Relaxed structures: amorphous Sb32As21Te47

A learned potential made each cell by melting and quenching, and DFT then relaxed it at 0 K.

A cell of the glass, with its volume free (As21Sb33Te48), relaxed in r2SCAN+rVV10:
102
Lattice="15.0508 0 0 0 15.0508 0 0 0 15.0508" pbc="T T T"
Sb 7.122 11.221 0.214
Te 12.209 0.026 0.288
Te 4.923 3.39 0.334
Sb 8.415 15.027 0.454
Te 13.377 9.24 0.804
Te 11.276 5.648 0.984
Te 2.552 8.892 0.971
Sb 10.589 9.222 1.352
As 3.845 5.496 1.478
Sb 13.836 6.572 1.845
Te 5.303 12.648 1.85
Te 0.863 12.295 1.855
Te 7.137 9.007 2.017
Sb 0.352 0.308 2.088
Sb 11.47 2.236 2.124
Sb 7.603 3.603 2.075
Te 10.047 11.91 2.139
Te 14.145 3.089 2.626
Te 3.048 0.766 2.663
Te 7.165 0.922 2.835
Sb 12.567 12.962 3.202
As 5.496 5.815 3.292
Sb 4.735 10.21 3.313
Sb 2.28 4.08 3.378
Te 9.944 4.278 4.044
As 1.75 6.673 4.021
Te 10.675 8.246 4.058
Te 11.12 0.181 4.193
Te 2.139 11.767 4.322
As 4.694 3.8 4.527
As 4.054 7.382 4.596
Sb 13.268 9.341 4.614
As 14.791 14.593 4.616
Sb 9.804 10.932 5.324
Sb 2.358 14.571 5.303
Sb 13.777 1.901 5.466
As 12.408 11.696 5.57
Te 13.324 5.749 5.693
Sb 6.18 10.766 5.784
Te 5.828 13.524 5.801
Sb 10.115 2.576 6.295
Te 1.36 2.861 6.253
Sb 0.975 5.816 6.5
Te 7.349 2.03 6.644
Sb 4.273 5.521 6.559
Te 7.043 6.067 6.616
As 3.731 10.38 6.847
As 13.083 8.117 6.995
Te 0.541 8.959 7.205
Te 9.815 13.357 7.257
Te 9.94 9.2 7.655
Te 1.126 13.137 7.843
Te 10.327 4.892 8.003
Te 13.273 0.674 8.214
As 4.043 8.314 8.172
Sb 6.724 8.707 8.288
Sb 7.172 13.877 8.285
Te 4.276 0.768 8.498
Sb 7.334 3.948 8.738
Sb 3.574 11.857 9.085
Sb 13.742 3.359 9.258
Te 10.494 1.102 9.412
Te 4.531 3.384 9.367
Sb 10.005 11.429 9.484
Sb 1.672 0.27 9.594
Te 12.827 11.589 9.565
Te 6.602 11.431 9.746
Te 1.641 5.187 9.768
As 0.719 9.181 9.85
As 11.188 3.546 10.116
Te 12.932 6.568 10.235
As 3.174 9.347 10.219
As 9.534 7.201 10.616
Te 6.907 7.274 10.722
Te 8.134 1.971 11.074
As 0.371 7.022 11.052
As 0.67 12.406 11.486
As 13.628 0.15 11.574
As 2.747 13.765 11.576
As 7.395 14.547 11.57
As 14.294 2.549 11.816
Sb 12.81 9.902 11.845
Te 1.885 2.866 11.925
Te 9.956 9.426 12.042
As 9.573 5.414 12.352
Te 9.742 13.511 12.475
Te 3.812 6.289 12.62
Sb 11.297 0.856 12.796
Sb 5.996 4.554 13.008
Te 1.167 10.286 12.955
Sb 11.95 6.4 13.137
Te 5.323 10.217 13.249
Te 2.282 0.497 13.546
Sb 14.661 13.709 13.587
Te 12.373 11.928 13.793
Te 6.093 14.756 13.842
Sb 13.043 3.929 14.061
Te 7.883 6.356 14.237
Te 8.897 2.711 14.748
Te 0.287 5.502 14.689
Sb 4.869 7.745 14.819
Sb 3.01 11.466 14.816

A cell of the glass, with its volume free (As21Sb31Te46), relaxed in r2SCAN+rVV10:
98
Lattice="14.7511 0 0 0 14.7511 0 0 0 14.7511" pbc="T T T"
Te 2.752 0.851 0.247
Te 6.534 4.121 0.424
As 1.636 9.885 0.385
Te 12.103 9.629 0.462
Te 14.002 13.432 0.677
As 1.845 3.277 0.846
As 4.539 8.818 0.995
Te 8.834 8.077 1.127
Te 6.369 0.202 1.561
Te 0.496 6.48 1.694
Sb 2.246 12.169 1.669
Te 11.291 5.557 1.787
Te 14.491 2.294 2.114
Te 4.806 11.023 2.417
As 3.949 0.611 2.576
Te 10.758 1.499 2.686
Sb 3.899 3.387 2.673
Te 4.736 6.773 2.651
Te 11.85 12.289 3.092
Sb 9.36 3.964 3.185
Sb 13.652 4.741 3.3
Te 8.279 10.912 3.289
Te 0.818 9.689 4.008
Sb 8.8 14.661 3.99
Te 1.111 14.021 4.25
As 8.012 6.656 4.328
Te 11.403 8.321 4.451
Sb 2.394 6.952 4.659
Te 2.117 3.914 4.797
Sb 6.683 9.034 4.784
Sb 12.799 14.276 4.904
Te 7.172 2.007 5.107
Sb 10.339 10.956 5.202
Te 5.187 13.625 5.53
Te 10.733 4.351 5.613
Sb 6.027 5.325 5.574
As 4.368 11.169 5.944
As 9.756 6.848 6.122
Sb 1.61 11.691 6.051
Sb 13.803 9.002 6.182
Sb 2.137 1.083 6.327
Te 14.553 6.287 6.437
Te 10.164 14.289 6.465
Te 13.283 12.126 6.713
Te 4.313 7.327 6.786
Te 14.277 2.007 7.067
Te 8.177 9.409 7.134
Sb 8.668 2.266 7.531
Sb 6.97 12.874 7.708
Te 7.322 4.916 8.044
As 2.342 4.693 8.122
As 3.843 2.69 8.295
Te 1.437 9.529 8.297
Te 2.14 13.651 8.346
As 4.724 11.527 8.35
Te 11.734 5.298 8.825
Te 12.252 9.275 9.031
Sb 14.153 13.629 9.147
Te 6.942 0.562 9.225
Sb 5.86 9.23 9.226
Sb 0.317 3.382 9.413
Sb 14.025 7.027 9.363
Te 11.612 1.18 10.007
As 3.318 6.064 9.989
Te 9.573 6.688 9.954
As 2.36 1.703 10.09
Sb 14.395 10.815 10.18
Sb 5.09 4.011 10.368
Sb 10.055 13.56 10.407
Te 7.811 10.888 10.491
Te 8.335 3.239 11.514
Te 4.539 13.866 11.506
Sb 11.18 3.526 11.635
Te 4.221 9.587 11.691
As 11.939 12.049 11.681
Sb 2.161 12.326 11.698
As 2.058 5.06 11.89
Te 0.399 14.691 11.863
As 3.253 2.901 12.069
Te 10.953 7.634 12.197
Te 0.315 8.079 12.311
As 8.401 13.929 12.549
Sb 6.016 11.601 12.636
As 6.933 7.384 12.702
Te 14.202 3.904 12.968
As 5.55 5.382 13.088
Sb 12.527 14.307 13.159
Sb 10.25 10.718 13.348
As 8.578 1.486 13.435
Sb 9.073 6.119 13.82
Sb 5.908 1.61 13.922
Te 3.23 6.211 13.932
Sb 14.27 10.963 13.944
As 3.153 11.489 14.045
Sb 13.517 6.499 14.062
Te 11.925 2.666 14.219
As 6.755 9.051 14.544
Te 9.785 13.268 14.693

A cell of the glass, with its volume free (As21Sb33Te48), relaxed in r2SCAN+rVV10:
102
Lattice="14.9693 0 0 0 14.9693 0 0 0 14.9693" pbc="T T T"
Te 6.396 7.661 0.355
Sb 0.824 0.502 0.501
Sb 9.818 9.85 0.528
Sb 3.833 5.988 0.573
Te 10.537 7.049 0.723
As 13.419 10.585 0.715
Sb 12.632 13.215 0.901
Te 14.706 6.901 1.159
Sb 14.687 3.084 1.328
Te 4.645 0.298 1.37
Sb 6.153 11.473 1.789
As 8.541 3.577 1.855
Te 2.125 8.186 1.908
Te 2.487 3.697 1.999
Sb 11.218 3.335 2.137
As 3.815 12.852 2.077
Te 10.988 0.546 2.645
Sb 8.523 6.195 2.599
As 11.902 9.87 2.599
Te 14.911 13.516 2.747
Te 4.401 9.93 3.448
Te 7.458 13.349 3.443
Te 5.392 5.901 3.744
Te 14.166 6.119 3.742
Te 8.406 9.181 3.727
As 11.534 12.008 3.772
Te 7.752 2.256 4.02
Sb 2.353 5.904 4.087
Te 14.058 2.621 4.305
Sb 13.155 14.935 4.499
Te 2.802 0.473 4.707
Te 10.357 5.656 4.716
Te 13.993 9.075 4.756
Sb 4.183 12.956 4.831
Sb 9.132 11.633 4.978
Sb 6 8.383 5.253
Sb 10.423 2.077 5.945
Te 2.941 3.704 5.93
Te 12.874 11.395 6.048
Sb 6.759 3.833 6.191
Te 2.925 7.943 6.282
Sb 10.355 7.966 6.347
As 0.819 0.202 6.397
Te 2.066 11.745 6.385
Te 9.291 14.518 6.7
Te 5.85 1.193 6.899
Te 6.191 11.255 7.059
Sb 0.556 2.789 7.154
Sb 14.515 7.576 7.205
Te 9.103 3.77 7.822
As 3.826 10.363 7.812
Sb 4.032 5.905 7.949
Te 8.043 7.239 7.871
Te 12.564 1.515 7.967
Te 12.099 6.328 7.993
Sb 11.603 13.796 8.293
Sb 2.125 14.244 8.598
Te 14.374 10.013 8.655
Te 10.025 10.851 8.68
Sb 7.708 1.154 9.03
Sb 7.436 9.615 9.372
Te 2.111 2.006 9.635
Te 1.734 5.784 9.592
As 4.963 7.886 9.681
Te 14.609 13.492 9.745
Te 5.801 3.249 9.962
Te 6.221 13.975 10.263
As 13.679 4.284 10.42
Sb 12.221 9.041 10.351
Te 3.511 11.313 10.367
As 2.819 8.707 10.628
Te 11.226 3.345 10.707
Te 10.686 14.483 10.844
As 7.349 5.108 10.991
Sb 14.712 1.956 11.335
Sb 9.71 11.912 11.488
As 5.521 6.603 11.69
Sb 3.486 4.778 11.825
Te 8.894 8.193 11.813
Te 14.374 7.831 11.942
As 12.233 11.129 12.089
Te 5.875 10.865 12.158
Sb 5.669 0.902 12.338
Sb 0.086 12.788 12.507
As 8.249 1.74 12.57
As 13.691 5.419 12.649
Te 2.626 14.122 12.687
Sb 10.993 5.221 12.898
As 3.543 8.466 13.027
Sb 7.734 4.217 13.544
As 2.16 6.465 13.474
Te 1.21 2.862 13.576
As 7.61 9.367 13.76
As 11.996 9.492 13.939
Te 1.697 10.2 13.884
As 13.746 14.714 13.901
Sb 3.894 12.038 14.103
Te 11.533 2.789 14.32
Te 5.106 3.553 14.289
Te 9.881 13.082 14.354
As 6.177 14.201 14.514
Sb 8.486 0.511 14.954

A cell of the glass, with its volume free (As21Sb31Te46), relaxed in r2SCAN+rVV10:
98
Lattice="14.7273 0 0 0 14.7273 0 0 0 14.7273" pbc="T T T"
As 14.085 7.255 0.018
Sb 7.463 13.632 0.029
Te 9.973 12.11 0.196
As 4.725 5.852 0.563
Te 10.866 2.336 0.819
Te 1.709 7.986 0.837
Sb 4.324 10.477 1.018
As 7.141 5.615 1.058
As 13.785 5.109 1.305
Te 13.252 11.55 1.568
As 0.879 0.217 1.894
As 7.368 7.952 1.934
Te 6.668 11.744 2.014
Te 1.519 4.779 2.291
Sb 10.171 4.445 2.53
Sb 6.994 1.329 2.672
Te 4.622 3.022 2.734
Sb 4.822 8.132 2.767
Sb 3.338 14.652 3.132
Te 9.503 13.656 3.159
Sb 11.545 0.928 3.293
Sb 0.128 2.45 3.25
Sb 0.37 9.691 3.366
Sb 13.754 13.638 3.35
Te 13.041 7.596 3.563
Te 2.783 11.843 3.705
Te 9.863 9.888 3.987
As 8.083 6.935 4.087
Te 8.641 2.851 4.334
Te 11.928 4.305 4.896
Te 5.73 10.047 4.952
Te 5.913 5.701 5.054
Te 5.953 14.722 5.059
Te 1.884 1.371 5.177
Sb 0.357 5.951 5.365
Te 2.132 8.154 5.371
As 8.064 8.916 5.56
Te 13.827 10.856 5.691
As 8.886 14.314 5.682
Sb 11.567 8.368 5.911
Sb 1.288 12.667 6.144
Te 11.57 14.44 6.196
Sb 9.922 5.835 6.275
Sb 5.741 2.401 6.927
As 8.452 12.158 6.91
Te 2.538 4.7 7.108
As 6.632 6.69 7.385
Sb 4.744 8.689 7.571
Te 13.505 6.682 7.659
Sb 11.372 2.208 7.785
Te 6.166 13.073 7.893
As 8.16 1.728 8.036
Sb 0.648 9.166 8.017
Te 14.25 2.408 8.055
Sb 13.913 13.791 8.183
Te 2.575 11.365 8.3
Te 3.953 1.091 8.667
Te 12.467 11.538 8.887
Te 5.675 4.901 9.026
Te 10.428 5.075 9.141
Te 10.326 9.105 9.141
Te 9.674 12.968 9.121
Sb 0.81 4.905 9.262
Te 6.495 9.898 9.439
Te 2.526 7.484 9.728
As 7.686 14.689 9.722
As 11.692 0.566 9.93
Sb 8.162 3.527 10.011
Sb 8.16 7.677 10.193
Te 0.906 14.232 10.471
As 14.286 9.755 10.625
Sb 12.37 7.843 10.754
Sb 13.888 1.716 11.12
Te 5.46 1.816 11.146
Te 2.249 3.321 11.287
Te 9.723 1.073 11.582
As 1.403 8.575 11.873
Te 2.852 10.891 11.978
Sb 4.466 13.927 11.963
Sb 13.712 12.288 12.062
Te 6.874 12.427 12.27
Te 10.872 11.494 12.378
As 12.74 4.417 12.544
As 14.469 6.247 12.48
Te 4.85 6.719 12.779
Te 8.437 8.677 12.964
Sb 5.288 9.676 13.024
Sb 7.793 5.712 13.159
As 1.45 4.681 13.386
Sb 11.263 8.652 13.403
Te 13.078 0.09 13.582
Te 6.932 2.702 13.784
Te 10.804 5.702 13.976
As 0.941 14.552 14.154
As 14.2 3.402 14.279
Sb 0.847 11.827 14.395
Sb 4.296 3.199 14.651
Te 4.292 14.437 14.685

A cell of the glass, with its volume free (As21Sb33Te48), relaxed in r2SCAN+rVV10:
102
Lattice="14.8751 0 0 0 14.8751 0 0 0 14.8751" pbc="T T T"
Te 12.583 1.043 0.116
Te 2.618 11.155 0.263
Te 13.905 4.404 0.45
As 5.737 6.293 0.405
Sb 9.258 12.627 0.392
Te 11.56 10.629 0.56
As 6.692 11.488 0.861
As 3.528 8.838 1.005
Sb 10.093 1.706 1.309
Sb 1.977 5.222 1.355
Te 0.091 13.487 1.377
Sb 8.008 7.701 1.486
Sb 9.298 5.011 1.816
As 1.408 7.824 1.901
As 5.886 13.463 2.1
As 4.525 5.303 2.283
As 10.475 9.003 2.263
Te 3.438 1.833 2.401
As 12.2 7.302 2.626
Sb 14.543 2.372 2.852
As 6.958 10.216 2.998
Sb 12.706 12.434 2.966
Te 10.109 14.374 3.05
Sb 3.555 12.601 3.189
Te 14.803 10.405 3.298
Sb 4.364 9.661 3.422
As 1.882 3.674 3.578
Sb 0.9 14.688 3.808
As 10.807 5.794 3.992
As 5.047 6.987 4.013
As 7.136 12.545 4.023
Te 10.456 10.583 4.36
As 8.857 7.133 4.528
Sb 7.27 0.869 4.618
Sb 7.255 5.009 4.794
Te 0.342 6.434 4.782
Sb 13.231 8.55 4.784
Te 12.769 2.928 4.906
Te 9.185 2.928 5.075
Te 4.814 2.247 5.238
As 13.951 13.43 5.274
Te 5.097 12.908 5.611
Te 3.707 6.048 6.073
Te 10.038 13.575 6.494
Te 6.131 8.969 6.706
Te 1.474 9.481 6.733
Sb 13.391 0.709 6.772
Te 1.21 1.592 6.946
Sb 14.431 4.751 6.977
Sb 9.61 8.928 7.008
As 7.843 10.966 6.986
As 7.817 14.868 7.132
Sb 6.251 5.64 7.467
Te 12.092 6.408 7.539
Te 12.076 10.362 7.715
Sb 0.526 11.996 7.689
Te 5.636 2.829 7.934
Sb 9.816 1.6 8.033
As 2.757 13.48 7.974
Sb 2.883 8.006 8.735
Te 8.817 4.124 9.029
Sb 13.669 8.349 9.13
Te 1.1 5.841 9.297
Te 4.171 11.619 9.259
Sb 10.521 12.619 9.255
Te 12.948 2.956 9.353
As 7.993 11.298 9.498
Te 13.508 13.903 9.555
Sb 1.736 0.437 9.717
Te 9.013 7.918 9.771
Sb 6.339 8.811 9.837
Sb 6.4 13.473 9.8
Sb 11.274 5.043 10.185
Sb 3.717 2.98 10.395
Te 9.354 0.137 10.529
Te 0.065 11.187 10.472
Te 5.055 6.091 10.742
Te 1.831 9.027 11.318
Te 6.227 2.162 11.522
Sb 12.493 0.832 11.672
Te 12.357 8.177 11.689
Te 11.405 10.912 11.748
Te 0.13 2.311 11.96
Te 1.675 13.404 12.12
Sb 7.758 4.927 12.198
Sb 3.806 11.305 12.363
Te 8.74 11.464 12.585
Te 6.124 13.172 12.668
Te 10.394 3.668 12.825
Te 5.967 9.211 12.896
Te 0.012 6.055 13.219
Sb 4.024 7.197 13.223
Te 3.047 3.688 13.367
Te 8.924 7.536 13.564
Te 12.277 13.456 13.623
Te 3.023 14.749 14.22
As 1.321 1.912 14.325
Sb 5.416 2.14 14.304
Te 8.267 0.591 14.366
Sb 11.161 5.864 14.56
As 7.012 4.289 14.712
Te 14.685 8.364 14.763
